Relaxed surfaces of LaW4B4 (P42/n)

Miller indices refer to the conventional cell with roughly a = 7.7 Å, c = 4.2 Å. A slab's termination, or an adsorbate's site, needn't be the most stable one. Unless it was free, the lattice is the bulk crystal's, which may come from another functional.

A (110) slab (32 B, 8 La and 32 W atoms), relaxed in r2SCAN with the first 20 atoms held:
72
Lattice="8.662 0 0 0 10.7508 0 0 0 26.3908" pbc="T T F"
W 3.85 2.721 11.901
W 8.181 2.721 11.901
W 0.481 8.097 11.901
W 4.812 8.097 11.901
B 1.681 2.634 12.436
B 6.012 2.634 12.436
B 2.65 8.009 12.436
B 6.981 8.009 12.436
La 3.248 0 13.195
La 7.579 0 13.195
La 1.083 5.375 13.195
La 5.414 5.375 13.195
B 2.65 2.742 13.954
B 6.981 2.742 13.954
B 1.681 8.117 13.954
B 6.012 8.117 13.954
W 0.481 2.654 14.49
W 4.812 2.654 14.49
W 3.85 8.03 14.49
W 8.181 8.03 14.49
La 4.398 5.367 8.012
La 8.595 10.743 8.012
B 1.628 2.649 8.757
B 5.965 2.739 8.753
B 2.703 8.024 8.757
B 7.027 8.115 8.753
W 3.793 2.674 9.235
W 8.129 2.731 9.237
W 0.538 8.049 9.235
W 4.864 8.106 9.237
W 1.729 4.118 10.425
W 2.602 9.493 10.425
B 3.801 0.773 10.456
B 8.131 0.796 10.532
W 1.639 1.278 10.518
W 5.96 1.283 10.466
W 6.063 4.121 10.488
B 8.219 4.654 10.499
B 0.53 6.148 10.456
B 4.862 6.171 10.532
W 2.692 6.654 10.518
W 7.033 6.658 10.466
W 6.93 9.496 10.488
B 4.774 10.029 10.499
B 3.888 4.637 10.591
B 0.443 10.013 10.591
B 4.774 0.738 15.8
B 8.219 6.113 15.8
B 0.443 0.722 15.892
W 2.599 1.255 15.903
W 2.702 4.092 15.925
W 7.023 4.097 15.873
B 0.531 4.579 15.858
B 4.861 4.603 15.935
B 3.888 6.097 15.892
W 1.732 6.63 15.903
W 1.629 9.468 15.925
W 5.97 9.472 15.873
B 3.8 9.955 15.858
B 8.132 9.978 15.935
W 6.933 1.258 15.966
W 6.06 6.633 15.966
W 0.533 2.644 17.154
W 4.869 2.702 17.155
W 3.798 8.02 17.154
W 8.124 8.077 17.155
B 2.697 2.636 17.638
B 7.034 2.727 17.634
B 1.634 8.012 17.638
B 5.959 8.102 17.634
La 4.264 0.008 18.379
La 0.067 5.384 18.379

A (110) slab (16 B, 4 La and 16 W atoms), relaxed in r2SCAN with the first 10 atoms held:
36
Lattice="4.331 0 0 0 10.7508 0 0 0 25.6319" pbc="T T F"
W 3.85 2.721 11.901
W 0.481 8.097 11.901
B 1.681 2.634 12.436
B 2.65 8.009 12.436
La 3.248 0 13.195
La 1.083 5.375 13.195
B 2.65 2.742 13.954
B 1.681 8.117 13.954
W 0.481 2.654 14.49
W 3.85 8.03 14.49
La 4.241 0.003 8.007
La 0.09 5.378 8.007
B 1.573 2.687 8.654
B 2.758 8.062 8.654
W 3.746 2.706 9.158
W 0.585 8.081 9.158
B 3.803 0.811 10.544
W 1.636 1.287 10.487
W 1.744 4.118 10.451
B 0.528 6.187 10.544
W 2.695 6.662 10.487
W 2.587 9.494 10.451
B 3.902 4.628 10.598
B 0.429 10.004 10.598
B 0.455 0.727 15.944
W 2.617 1.269 15.917
W 2.704 4.12 15.867
B 3.876 6.102 15.944
W 1.714 6.644 15.917
W 1.627 9.496 15.867
B 0.539 4.63 15.969
B 3.792 10.005 15.969
W 0.513 2.692 17.089
W 3.818 8.068 17.089
B 2.675 2.706 17.515
B 1.656 8.081 17.515

A (100) slab (16 B, 4 La and 16 W atoms), relaxed in r2SCAN with the first 13 atoms held:
36
Lattice="4.331 0 0 0 7.602 0 0 0 29.8826" pbc="T T F"
W 0.481 4.74 12.63
W 2.646 6.71 12.582
B 2.65 4.3 12.947
B 0.485 7.027 13.023
B 3.846 0.575 14.02
B 1.681 3.302 14.096
W 3.85 2.862 14.413
W 1.684 0.892 14.461
La 3.248 5.701 15.422
W 3.85 0.939 16.431
W 1.684 2.909 16.383
B 1.681 0.499 16.748
B 3.846 3.226 16.824
La 2.419 5.867 7.895
W 3.881 0.908 8.887
W 1.693 2.792 9.011
B 3.829 3.271 9.119
B 1.717 0.639 9.462
B 0.447 4.373 10.125
B 2.674 7.074 10.341
W 0.47 6.602 10.552
W 2.603 4.65 10.658
La 4.073 1.895 11.597
B 0.464 4.38 17.834
B 2.657 7.09 17.899
W 2.623 4.769 18.213
W 0.487 6.7 18.228
La 1.697 1.926 19.152
W 0.441 4.748 20.217
W 2.66 6.625 20.224
B 2.617 4.382 20.611
B 0.509 7.061 20.583
B 3.82 0.728 21.242
B 1.622 3.277 21.558
W 3.81 2.8 21.815
W 1.637 1.057 21.882

A (310) slab (40 B, 10 La and 40 W atoms), relaxed in r2SCAN with the first 26 atoms held:
90
Lattice="4.331 0 0 0 24.0396 0 0 0 26.4736" pbc="T T F"
B 1.681 3.897 11.332
B 2.65 15.917 11.332
W 2.646 8.355 11.442
W 1.684 20.375 11.442
W 2.646 10.877 12.628
W 1.684 22.897 12.628
B 2.65 3.315 12.738
B 1.681 15.335 12.738
B 0.485 11.317 12.946
B 3.846 23.337 12.946
W 0.481 2.997 13.178
La 1.083 6.01 13.237
W 3.85 15.017 13.178
La 3.248 18.03 13.237
W 0.481 9.023 13.296
W 3.85 21.043 13.296
B 0.485 0.703 13.528
B 3.846 12.723 13.528
B 2.65 8.705 13.736
B 1.681 20.725 13.736
W 2.646 1.143 13.846
W 1.684 13.163 13.846
W 2.646 3.665 15.032
W 1.684 15.685 15.032
B 1.681 8.123 15.142
B 2.65 20.142 15.142
W 2.675 1.165 8.006
W 1.656 13.185 8.006
B 1.655 5.629 8.108
B 2.676 17.648 8.108
La 1.786 8.581 8.268
La 2.545 20.601 8.268
B 0.498 1.673 8.444
B 3.833 13.693 8.444
W 3.82 5.371 8.548
W 0.511 17.391 8.548
B 3.81 3.091 8.728
W 3.776 11.497 8.672
B 0.521 15.111 8.728
W 0.555 23.517 8.672
W 1.651 3.574 8.964
B 1.619 11.223 9.035
W 2.68 15.594 8.964
B 2.712 23.243 9.035
W 1.726 6.069 10.29
B 2.558 10.455 10.338
W 2.605 18.089 10.29
B 1.773 22.475 10.338
B 3.873 6.574 10.507
B 0.458 18.593 10.507
W 0.38 10.215 10.765
W 3.951 22.234 10.765
La 2.863 1.223 10.889
W 3.864 4.181 10.915
La 1.468 13.243 10.889
W 0.467 16.2 10.915
B 0.494 7.924 11.125
B 3.837 19.943 11.125
B 0.494 4.096 15.349
B 3.837 16.116 15.349
W 3.864 7.839 15.559
La 2.863 10.797 15.585
W 0.467 19.859 15.559
La 1.468 22.817 15.585
W 0.38 1.805 15.709
W 3.951 13.825 15.709
B 3.873 5.446 15.967
B 0.458 17.466 15.967
B 2.558 1.565 16.136
B 1.773 13.584 16.136
W 1.726 5.951 16.183
W 2.605 17.97 16.183
B 1.619 0.796 17.439
B 2.712 12.816 17.439
W 1.651 8.446 17.509
W 2.68 20.466 17.509
B 3.81 8.929 17.745
B 0.521 20.949 17.745
W 3.776 0.523 17.801
W 0.555 12.543 17.801
W 3.82 6.648 17.926
W 0.511 18.668 17.926
B 0.498 10.346 18.029
B 3.833 22.366 18.029
La 1.786 3.438 18.206
La 2.545 15.458 18.206
B 1.655 6.391 18.366
B 2.676 18.411 18.366
W 2.675 10.855 18.468
W 1.656 22.875 18.468

A (210) slab (32 B, 8 La and 32 W atoms), relaxed in r2SCAN with the first 26 atoms held:
72
Lattice="4.331 0 0 0 16.9986 0 0 0 28.9839" pbc="T T F"
B 0.485 9.236 12.371
W 2.646 9.717 12.624
W 3.85 5.541 12.665
B 1.681 16.81 12.92
La 3.248 2.55 13.032
B 1.681 5.288 13.145
W 2.646 12.381 13.441
W 3.85 16.557 13.4
B 0.485 12.862 13.694
B 3.846 14.336 14.071
W 1.684 14.817 14.323
W 0.481 10.64 14.364
B 2.65 4.911 14.619
La 1.083 7.649 14.732
B 2.65 10.388 14.845
W 1.684 0.482 15.141
W 0.481 4.658 15.1
B 3.846 0.963 15.393
B 0.485 2.437 15.771
W 2.646 2.918 16.023
W 3.85 15.74 16.064
B 1.681 10.01 16.319
La 3.248 12.749 16.432
B 1.681 15.488 16.545
W 2.646 5.582 16.841
W 3.85 9.758 16.8
La 0.55 4.12 7.836
B 2.646 1.363 7.897
W 0.478 1.147 8.42
W 1.618 13.978 8.527
B 3.788 14.533 8.896
B 0.49 15.969 8.99
W 2.659 16.491 9.145
B 2.746 4.736 9.202
La 1.364 9.329 9.432
W 3.74 12.393 9.433
B 1.644 6.283 9.539
B 1.575 12.161 9.824
W 2.586 2.319 9.897
W 3.807 6.42 10.064
B 0.419 2.671 10.274
B 3.762 4.168 10.668
W 0.469 0.46 10.956
W 1.565 4.581 11.033
B 2.535 11.604 11.21
B 2.646 0.182 11.411
La 1.305 14.463 11.368
W 1.738 7.281 11.713
W 0.361 11.46 11.703
B 3.873 7.812 11.975
B 0.491 6.046 17.071
B 3.876 7.472 17.507
W 0.37 3.805 17.743
W 1.727 7.993 17.669
B 2.662 15.08 18.026
La 1.507 0.803 18.093
B 2.536 3.719 18.272
W 0.489 14.807 18.45
W 1.55 10.665 18.615
B 3.718 11.136 18.834
B 0.412 12.524 19.204
W 3.74 8.916 19.31
W 2.558 13.179 19.43
B 1.574 3.124 19.646
B 1.553 8.763 19.765
W 3.758 2.823 19.983
La 1.147 5.92 19.954
W 2.646 15.684 20.306
B 3.748 0.703 20.534
B 0.496 16.339 20.538
W 1.587 1.281 20.937
W 0.472 14.119 20.873

A (130) slab (40 B, 10 La and 40 W atoms), relaxed in r2SCAN with the first 30 atoms held:
90
Lattice="4.331 0 0 0 24.0396 0 0 0 26.3541" pbc="T T F"
B 1.681 0.547 11.161
B 2.65 12.567 11.161
W 3.85 0.029 11.322
B 0.485 4.42 11.32
W 0.481 12.049 11.322
B 3.846 16.44 11.32
B 3.846 5.196 12.63
W 0.481 9.587 12.628
B 0.485 17.215 12.63
W 3.85 21.607 12.628
B 2.65 9.069 12.789
B 1.681 21.088 12.789
W 1.684 5.357 13.148
W 2.646 17.377 13.148
La 3.248 2.404 13.177
W 2.646 11.471 13.206
La 1.083 14.424 13.177
W 1.684 23.49 13.206
B 1.681 7.759 13.565
B 2.65 19.779 13.565
W 3.85 7.241 13.726
B 0.485 11.632 13.724
W 0.481 19.261 13.726
B 3.846 23.652 13.724
B 0.485 0.388 15.034
W 3.85 4.779 15.032
B 3.846 12.407 15.034
W 0.481 16.799 15.032
B 1.681 4.261 15.193
B 2.65 16.28 15.193
W 3.817 7.215 8.013
W 0.514 19.235 8.013
B 0.471 2.774 8.067
B 1.637 6.677 8.078
B 3.86 14.794 8.067
B 2.694 18.697 8.078
La 4.162 11.715 8.191
La 0.169 23.735 8.191
W 2.641 3.032 8.468
W 1.69 15.051 8.468
B 2.621 5.306 8.611
W 1.663 8.948 8.552
B 1.71 17.326 8.611
W 2.668 20.968 8.552
W 0.446 4.857 8.891
W 3.885 16.877 8.891
B 3.837 8.99 9.225
B 0.494 21.01 9.225
W 0.506 2.329 10.233
W 3.825 14.349 10.233
B 0.467 9.948 10.32
B 3.864 21.967 10.32
B 2.671 1.812 10.376
B 1.66 13.832 10.376
W 2.604 10.277 10.708
W 1.727 22.297 10.708
W 2.639 4.177 10.829
La 1.777 7.172 10.812
W 1.692 16.197 10.829
La 2.554 19.192 10.812
W 2.639 0.631 15.525
La 2.554 9.656 15.542
W 1.692 12.65 15.525
La 1.777 21.675 15.542
W 1.727 6.551 15.646
W 2.604 18.57 15.646
B 2.671 2.996 15.978
B 3.864 6.88 16.034
B 1.66 15.016 15.978
B 0.467 18.9 16.034
W 0.506 2.479 16.121
W 3.825 14.499 16.121
B 0.494 7.838 17.129
B 3.837 19.858 17.129
W 3.885 11.97 17.464
W 0.446 23.99 17.464
B 1.71 11.521 17.743
B 2.621 23.541 17.743
W 2.668 7.88 17.802
W 1.663 19.9 17.802
W 2.641 1.776 17.886
W 1.69 13.796 17.886
La 0.169 5.113 18.163
La 4.162 17.133 18.163
B 0.471 2.034 18.287
W 0.514 9.612 18.341
B 2.694 10.151 18.276
B 3.86 14.053 18.287
W 3.817 21.632 18.341
B 1.637 22.171 18.276
